Relaxed structures from a DFT study of Sb on Zr's site in ZrO2 (P21/c)

They can include metastable forms, forms that only their symmetry keeps from distorting, and reference structures, such as a clean host or a free molecule. Many lattices were held, and may come from another functional. Learned potentials proposed many of the starting structures, and made any amorphous part.

A supercell with the defect (96 O, 1 Sb and 47 Zr atoms, net moment 1 μB), relaxed in HSE06:
144
Lattice="-4.2917 -10.4497 -5.2508 4.2917 -10.4497 5.2508 -11.1685 5.2249 5.2802" pbc="T T T"
Zr -3.388 -10.244 -3.726
O -4.956 -9.11 -2.727
O -4.506 -11.789 -2.461
O -4.496 -6.571 -2.498
O -2.617 -14.78 -1.828
O -7.775 -9.551 -1.824
O -2.618 -9.556 -1.832
O -2.62 -4.329 -1.834
Zr -6.065 -10.669 -1.505
Zr -6.063 -5.451 -1.518
Zr -3.816 -13.287 -1.089
Zr -8.967 -8.06 -1.084
Zr -3.818 -8.065 -1.096
O -2.105 -17.398 -0.789
O -7.264 -12.161 -0.771
O -2.106 -12.169 -0.786
O -12.408 -6.944 -0.769
O -7.257 -6.941 -0.777
O -2.11 -6.939 -0.789
O -0.205 -19.601 -0.073
O -5.382 -14.408 -0.11
O -0.226 -14.4 -0.125
O -10.527 -9.181 -0.105
O -5.383 -9.18 -0.105
O -0.241 -9.179 -0.133
O -10.531 -3.957 -0.105
O -5.378 -3.95 -0.121
O -0.226 -3.974 -0.119
O -4.931 -11.721 0.149
O -10.077 -6.495 0.143
O -4.928 -6.49 0.13
O -3.052 -13.959 0.806
O -8.199 -8.737 0.81
O -3.054 -8.732 0.799
O -13.335 -3.528 0.815
O -8.201 -3.509 0.808
O -3.043 -3.501 0.781
Zr -1.331 -18.075 1.11
Zr -6.494 -12.842 1.118
Zr -1.344 -12.846 1.104
Zr -11.642 -7.621 1.122
Zr -6.49 -7.615 1.115
Zr -1.352 -7.602 1.102
Zr -11.647 -2.393 1.125
Zr -6.492 -2.387 1.113
Zr -1.315 -2.385 1.12
Zr -4.246 -15.455 1.544
Zr 0.909 -15.453 1.525
Zr -9.397 -10.231 1.547
Zr -4.247 -10.229 1.539
Zr 0.845 -10.214 1.481
Zr -9.398 -5.005 1.544
Zr -4.243 -4.99 1.525
Zr 0.912 -5.004 1.525
Zr -4.239 0.22 1.535
O -2.537 -16.57 1.844
O -2.533 -11.344 1.84
O -2.537 -6.111 1.839
O -2.531 -0.896 1.844
O -7.69 -11.351 1.859
O -12.829 -6.128 1.867
O -7.688 -6.123 1.852
O -7.688 -0.896 1.851
O -5.812 -14.331 2.519
O -0.657 -14.331 2.507
O -10.961 -9.112 2.527
O -5.81 -9.106 2.522
O -0.667 -9.098 2.497
O -10.96 -3.885 2.527
O -5.81 -3.88 2.509
O -0.651 -3.878 2.511
O -5.811 1.343 2.514
O -0.205 -11.79 2.745
O -5.361 -17.018 2.765
O -10.511 -11.793 2.774
O -5.358 -11.792 2.77
O -10.502 -6.573 2.773
O -5.354 -6.566 2.758
O -0.213 -6.56 2.759
O -10.512 -1.346 2.775
O -5.359 -1.341 2.761
O -8.639 -14.78 3.43
O -3.481 -14.778 3.432
O -8.629 -9.551 3.44
O -3.478 -9.552 3.43
O 1.617 -9.559 3.397
O -8.63 -4.327 3.436
O -3.478 -4.317 3.418
O -8.634 0.899 3.437
Zr -6.928 -15.898 3.747
Zr -6.924 -10.677 3.747
Zr -1.771 -10.672 3.736
Zr -12.083 -5.454 3.742
Zr -6.921 -5.446 3.741
Zr -1.776 -5.438 3.735
Zr -6.926 -0.215 3.742
Zr -12.074 -10.675 3.756
Zr -12.077 -0.224 3.755
Zr 0.475 -13.286 4.149
Zr -9.83 -13.293 4.185
Zr -4.677 -13.285 4.168
Zr -9.828 -8.062 4.172
Zr -4.672 -8.056 4.16
Zr 0.459 -8.031 4.172
Zr -9.83 -2.835 4.17
Zr -4.678 -2.831 4.164
Zr -9.844 2.399 4.192
O -8.122 -12.165 4.486
O -2.965 -12.163 4.471
O 2.214 -12.17 4.45
O -8.119 -6.937 4.488
O -2.964 -6.938 4.469
O -8.124 -1.713 4.477
O -1.093 -9.177 5.134
O -6.241 -3.957 5.138
O -6.245 -9.175 5.151
O -10.944 -11.709 5.405
O -5.789 -11.717 5.396
O -0.632 -11.717 5.38
O -10.947 -6.492 5.395
O -5.782 -6.496 5.383
O -0.635 -6.497 5.387
O -10.943 -1.278 5.407
O -5.792 -1.269 5.392
O -10.865 3.868 5.507
O 1.24 -8.733 6.045
O -9.063 -8.731 6.07
O -3.913 -8.734 6.056
O -9.075 -3.517 6.063
O -3.908 -3.515 6.051
O -9.039 1.685 6.065
Zr -7.334 -7.641 6.358
Zr -2.205 -7.619 6.369
Zr -7.36 -2.383 6.365
Zr -5.105 -10.228 6.804
Zr -5.104 -5.005 6.79
O -8.553 -11.351 7.112
O -8.565 -6.109 7.102
O -3.395 -6.121 7.099
O -8.556 -0.908 7.119
O -6.68 -9.119 7.779
O -6.68 -3.866 7.759
O -6.217 -6.592 7.995
Sb -7.881 -5.424 8.902
